Relaxed surfaces of DyFeO3 (Pm-3m)

Miller indices refer to the conventional cell with roughly a = 3.8 Å. A slab's termination, or an adsorbate's site, needn't be the most stable one. Unless it was free, the lattice is the bulk crystal's, which may come from another functional.

A (211) slab (14 Dy, 14 Fe and 42 O atoms), relaxed in r2SCAN+U with the first 26 atoms held:
70
Lattice="5.4223 0 0 0 13.2819 0 0 0 26.297" pbc="T T F"
Fe 0 2.214 11.583
Dy 0 5.534 11.583
O 2.711 5.534 11.583
Fe 0 8.855 11.583
Dy 0 12.175 11.583
O 2.711 12.175 11.583
O 1.356 3.32 12.366
O 4.067 3.32 12.366
O 1.356 9.961 12.366
O 4.067 9.961 12.366
O 0 1.107 13.148
Dy 2.711 1.107 13.148
Fe 2.711 4.427 13.148
O 0 7.748 13.148
Dy 2.711 7.748 13.148
Fe 2.711 11.068 13.148
O 1.356 5.534 13.931
O 4.067 5.534 13.931
O 1.356 12.175 13.931
O 4.067 12.175 13.931
Fe 0 0 14.714
Dy 0 3.32 14.714
O 2.711 3.32 14.714
Fe 0 6.641 14.714
Dy 0 9.961 14.714
O 2.711 9.961 14.714
O 5.291 3.089 7.37
O 0.134 9.729 7.371
Fe 5.291 4.497 8.461
Fe 0.132 11.138 8.461
Dy 0.242 1.406 8.607
Dy 5.181 8.047 8.608
O 2.391 1.547 8.718
O 3.033 8.188 8.717
O 3.616 4.96 9.195
O 0.855 6.004 9.159
O 1.807 11.602 9.195
O 4.568 12.645 9.158
Fe 2.668 6.605 9.846
Fe 2.755 13.246 9.846
O 0.362 3.329 9.977
O 5.06 9.971 9.977
Dy 2.679 3.228 10.268
Dy 2.744 9.869 10.267
O 0.969 0.706 10.756
O 4.454 7.347 10.756
O 3.681 1.307 11.019
O 1.741 7.949 11.018
O 3.681 0.906 15.279
O 1.741 7.547 15.278
O 0.968 1.508 15.541
O 4.453 8.149 15.541
Dy 2.744 5.627 16.029
Dy 2.678 12.267 16.03
O 5.06 5.525 16.32
O 0.362 12.165 16.32
Fe 2.754 2.249 16.451
Fe 2.667 8.89 16.451
O 4.568 2.851 17.138
O 1.807 3.894 17.102
O 0.854 9.491 17.139
O 3.616 10.534 17.102
O 2.39 0.667 17.58
O 3.031 7.308 17.579
Dy 0.241 0.807 17.689
Dy 5.18 7.448 17.69
Fe 0.132 4.358 17.836
Fe 5.29 10.999 17.836
O 0.132 5.766 18.927
O 5.289 12.407 18.926

A (211) slab (14 Dy, 14 Fe and 42 O atoms), relaxed in r2SCAN+U with the first 30 atoms held:
70
Lattice="5.4223 0 0 0 13.2819 0 0 0 25.5143" pbc="T T F"
Fe 2.711 0 10.801
O 0 3.32 10.801
Dy 2.711 3.32 10.801
Fe 2.711 6.641 10.801
O 0 9.961 10.801
Dy 2.711 9.961 10.801
O 1.356 1.107 11.583
O 4.067 1.107 11.583
O 1.356 7.748 11.583
O 4.067 7.748 11.583
Fe 0 2.214 12.366
Dy 0 5.534 12.366
O 2.711 5.534 12.366
Fe 0 8.855 12.366
Dy 0 12.175 12.366
O 2.711 12.175 12.366
O 1.356 3.32 13.148
O 4.067 3.32 13.148
O 1.356 9.961 13.148
O 4.067 9.961 13.148
O 0 1.107 13.931
Dy 2.711 1.107 13.931
Fe 2.711 4.427 13.931
O 0 7.748 13.931
Dy 2.711 7.748 13.931
Fe 2.711 11.068 13.931
O 1.356 5.534 14.714
O 4.067 5.534 14.714
O 1.356 12.175 14.714
O 4.067 12.175 14.714
O 1.421 4.371 7.375
O 4.002 4.371 7.375
O 1.421 11.012 7.375
O 4.002 11.012 7.375
O 0 0.251 7.7
Fe 2.711 3.093 7.705
O 0 6.892 7.7
Fe 2.711 9.734 7.705
Dy 2.711 6.122 7.866
Dy 2.711 12.763 7.866
Fe 0 5.057 8.382
Fe 0 11.698 8.382
O 2.711 1.725 9.042
O 2.711 8.366 9.042
Dy 0 1.166 9.669
O 1.37 5.762 9.71
O 4.052 5.762 9.71
Dy 0 7.807 9.67
O 1.37 12.403 9.71
O 4.052 12.403 9.71
O 2.711 3.29 15.436
O 2.711 9.932 15.436
Fe 0 6.548 15.685
Fe 0 13.188 15.685
Dy 0 3.114 16.08
Dy 0 9.754 16.08
O 1.441 1.154 16.175
O 3.981 1.154 16.175
O 1.441 7.795 16.175
O 3.981 7.795 16.175
Dy 2.711 5.018 16.875
Dy 2.711 11.658 16.875
O 0 5.234 16.981
O 0 11.875 16.982
Fe 2.711 2.137 17.085
Fe 2.711 8.778 17.085
O 1.491 3.289 17.697
O 3.932 3.289 17.697
O 1.49 9.93 17.698
O 3.932 9.93 17.698

A (210) slab (12 Dy, 12 Fe and 36 O atoms), relaxed in r2SCAN+U with the first 24 atoms held:
60
Lattice="7.6683 0 0 -3.8341 8.5734 0 0 0 25.6281" pbc="T T F"
Dy 1.917 2.572 11.099
Dy 5.751 2.572 11.099
O 0 6.859 11.099
O 3.834 6.859 11.099
Fe 0 0 11.957
O 1.917 0 11.957
Fe 3.834 0 11.957
O 5.751 0 11.957
O 0 4.287 11.957
O 3.834 4.287 11.957
O 0 1.715 12.814
O 3.834 1.715 12.814
Dy -1.917 6.001 12.814
Dy 1.917 6.001 12.814
Fe 0 3.429 13.671
O 1.917 3.429 13.671
Fe 3.834 3.429 13.671
O 5.751 3.429 13.671
O 0 7.716 13.671
O 3.834 7.716 13.671
Dy 1.917 0.857 14.529
Dy 5.751 0.857 14.529
O 0 5.144 14.529
O 3.834 5.144 14.529
O 6.348 2.561 7.504
Dy 5.545 4.514 7.851
O -0.504 5.857 8.445
O 0.45 8.464 8.437
O 1.804 1.056 8.471
Fe 3.657 1.648 8.512
Fe 0.048 1.822 8.456
O 4.253 6.405 8.566
O 3.725 3.547 8.658
Dy -1.593 7.56 9.298
Dy 2.046 7.528 9.587
O 0.433 3.184 9.666
O 6.964 0.842 9.913
O -1.948 4.565 10.148
Fe 0.053 5.017 10.112
Fe 3.814 5.12 10.094
O 3.81 1.565 10.417
O 1.942 5.327 10.421
O 0.024 1.864 15.211
O -1.942 6.675 15.208
Fe 3.855 6.883 15.534
Fe -0.053 6.986 15.516
O 1.948 7.437 15.481
O 4.539 2.588 15.715
O 3.401 0.245 15.962
Dy 5.622 4.475 16.042
Dy 1.593 4.442 16.33
O -3.725 8.456 16.971
Fe 0.177 1.781 17.116
O 3.415 5.598 17.062
Fe 3.786 1.607 17.172
O 2.03 2.373 17.157
O -0.45 3.538 17.191
O 0.504 6.146 17.183
Dy 2.123 7.489 17.777
O 5.154 0.868 18.124

A (310) slab (18 Dy, 18 Fe and 54 O atoms), relaxed in r2SCAN+U with the first 36 atoms held:
90
Lattice="7.6683 0 0 0 12.1246 0 0 0 26.2522" pbc="T T F"
Fe 0 1.212 11.307
O 1.917 1.212 11.307
Fe 3.834 1.212 11.307
O 5.751 1.212 11.307
Dy 1.917 7.275 11.307
Dy 5.751 7.275 11.307
O 0 3.031 11.914
O 3.834 3.031 11.914
O 0 9.093 11.914
O 3.834 9.093 11.914
Fe 0 4.85 12.52
O 1.917 4.85 12.52
Fe 3.834 4.85 12.52
O 5.751 4.85 12.52
Dy 1.917 10.912 12.52
Dy 5.751 10.912 12.52
O 0 0.606 13.126
O 3.834 0.606 13.126
O 0 6.669 13.126
O 3.834 6.669 13.126
Dy 1.917 2.425 13.732
Dy 5.751 2.425 13.732
Fe 0 8.487 13.732
O 1.917 8.487 13.732
Fe 3.834 8.487 13.732
O 5.751 8.487 13.732
O 0 4.244 14.339
O 3.834 4.244 14.339
O 0 10.306 14.339
O 3.834 10.306 14.339
Fe 0 0 14.945
O 1.917 0 14.945
Fe 3.834 0 14.945
O 5.751 0 14.945
Dy 1.917 6.062 14.945
Dy 5.751 6.062 14.945
Fe 0.008 2.669 7.755
O 6.087 1.94 8.136
Dy 1.822 8.682 8.08
O 0.567 10.541 8.236
O 3.673 10.859 8.303
O 1.351 1.774 8.492
O 1.792 6.51 8.481
O 3.924 8.103 8.803
O 0.099 4.081 8.898
O 3.489 4.223 8.936
O 5.687 5.69 8.937
Fe 7.572 6.122 8.941
Fe 3.782 6.155 8.868
Dy 5.278 0.006 9.005
O 7.37 8.046 9.069
Dy 1.977 11.949 9.207
O 3.836 1.586 9.42
Dy 5.359 3.513 9.676
Fe 3.913 9.624 9.99
Fe 7.572 9.732 9.962
Dy 1.978 3.289 10.087
O 1.933 9.251 10.143
O 5.741 10.271 10.3
O 0.069 6.047 10.802
O 3.786 6.192 10.764
O 0.359 11.494 10.797
O 3.502 11.403 10.894
O 0.41 1.918 15.381
O 3.473 1.947 15.369
O 3.767 7.13 15.506
O 0.499 7.78 15.643
O 5.762 2.969 15.985
Dy 1.653 9.734 16.025
Fe 3.959 3.704 16.197
O 1.96 4.144 16.164
Fe 7.598 3.667 16.269
O 7.098 5.512 16.619
Dy 5.074 9.883 16.663
Dy 1.928 1.33 16.949
O 3.735 11.854 16.906
O 0.646 11.624 17.065
Dy 5.236 1.198 17.337
O 5.681 7.793 17.309
O 3.273 9.057 17.302
O 4.097 5.216 17.408
Fe 3.777 7.149 17.396
Fe 7.608 7.23 17.374
O 1.767 6.546 17.906
O 0.351 9.106 17.936
O 3.603 2.514 17.992
O 0.588 2.882 18.002
Dy 2.161 4.43 18.288
O 5.87 11.307 18.305
Fe 7.56 10.729 18.47

A (110) slab (8 Dy, 8 Fe and 24 O atoms), relaxed in r2SCAN+U with the first 16 atoms held:
40
Lattice="5.4223 0 0 0 7.6683 0 0 0 26.1846" pbc="T T F"
Fe 2.711 0 11.737
Dy 0 1.917 11.737
O 2.711 1.917 11.737
Fe 2.711 3.834 11.737
Dy 0 5.751 11.737
O 2.711 5.751 11.737
O 1.356 0 13.092
O 4.067 0 13.092
O 1.356 3.834 13.092
O 4.067 3.834 13.092
Fe 0 0 14.448
O 0 1.917 14.448
Dy 2.711 1.917 14.448
Fe 0 3.834 14.448
O 0 5.751 14.448
Dy 2.711 5.751 14.448
O 0.967 0 7.77
O 1.333 3.834 8.056
O 3.524 0 8.234
Dy 2.209 1.767 8.847
Dy 2.209 5.901 8.847
Fe 5.165 0 9.044
Fe 5.267 3.834 9.131
O 5.404 1.948 9.408
O 5.404 5.721 9.408
O 3.444 3.834 9.719
O 1.553 0 10.217
O 4.483 0 10.781
O 0.75 3.834 10.849
O 2.167 0 15.44
O 3.765 3.834 15.616
O 1.227 3.834 15.991
O 4.887 0 16.713
Dy 0.218 2.134 17.016
Dy 0.218 5.534 17.016
Fe 2.87 0 17.326
Fe 2.928 3.834 17.404
O 2.364 1.904 17.527
O 2.364 5.764 17.527
O 4.81 3.834 18.114
